Relaxed point defects in Gd3Y13O24 (P1)

Each is one defect in a periodic cell, named by the atoms that it adds and removes. Nearby atoms may have rearranged, and its site needn't be the most stable one. Unless it was free, the lattice is the bulk crystal's, which may come from another functional.

One interstitial Te atom (Gd6O48TeY26, net moment 14 μB), relaxed in r2SCAN with the lattice free:
81
Lattice="-6.1852 -8.7162 0.0465 6.1224 -4.3537 7.6046 6.0482 -4.3819 22.8569" pbc="T T T"
Y -3.125 -7.607 2.391
O 0.672 -2.328 3.734
O -1.831 -6.563 3.933
O -3.782 -8.75 4.291
O 2.627 -3.367 5.512
Y 0.382 -3.093 5.907
Gd -2.719 -7.582 5.965
O -0.414 -7.945 6.075
O 0.742 -5.331 6.054
Y 3.069 -5.508 6.19
Te -2.12 -10.907 6.696
O -0.144 -10.46 7.762
O 2.425 -7.069 7.773
Y 0.177 -6.674 7.831
O 3.924 -4.735 8.285
Y 2.75 -3.04 9.095
O 0.968 -5.164 9.563
O 0.764 -12.353 9.65
O -0.369 -7.909 9.716
Y 3.042 -6.111 9.785
Y -0.004 -10.125 9.88
O 2.195 -9.795 9.89
O 4.313 -7.897 9.922
O -2.373 -10.097 10.063
O 3.891 -4.451 11.17
Y 0.098 -13.189 11.633
Y 3.262 -8.925 11.689
O 2.159 -6.881 11.736
O -0.421 -10.996 12.007
Y -2.704 -11.091 12.119
Gd 3.387 -5.718 13.302
O 2.158 -9.937 13.38
O 4.304 -7.896 13.456
O 5.608 -5.288 13.643
Y -0.043 -9.808 13.873
O 2.242 -12.79 15.216
Gd 3.012 -8.726 15.193
O 2.377 -6.404 15.219
O -0.743 -11.341 15.43
O 4.09 -10.68 15.564
Y 0.251 -13.324 15.725
O 6.984 -6.928 15.712
O 0.782 -8.845 15.774
Y 3.347 -12.248 17.09
O 3.752 -8.03 17.238
Y -0.095 -10.245 17.357
Y 2.938 -5.852 17.384
O 5.153 -5.465 17.453
O 1.155 -12.138 17.606
Y 5.878 -7.629 17.62
O 7.437 -6.611 18.948
O 3.724 -11.07 19.017
Y 6.055 -10.883 19.032
Y 0.073 -13.21 19.248
Y 3.152 -8.865 19.26
O 5.425 -8.765 19.539
O 5.211 -5.632 20.947
O 1.18 -12.295 21.04
O 5.726 -11.915 21.008
Y 3.393 -11.821 21.156
Gd 6.442 -7.503 21.162
O 2.586 -9.669 21.292
O 8.691 -7.973 21.336
O 3.739 -14.025 21.368
O 5.554 -8.872 22.742
Y 3.132 -15.354 23.132
Y 6.229 -11.043 23.09
O 7.044 -6.342 23.138
O 3.952 -11.289 23.318
Y 3.34 -9.085 23.34
Y 6.428 -7.906 24.702
O 3.794 -14.007 24.811
O 8.741 -7.979 24.835
O 6.764 -10.123 25.126
O 7.03 -13.266 26.51
Y 2.923 -15.226 26.556
O 5.152 -15.595 26.75
Y 6.423 -11.147 27.147
O 8.755 -10.997 27.137
Gd 6.484 -14.423 28.445
Gd 6.003 -17.361 30.458
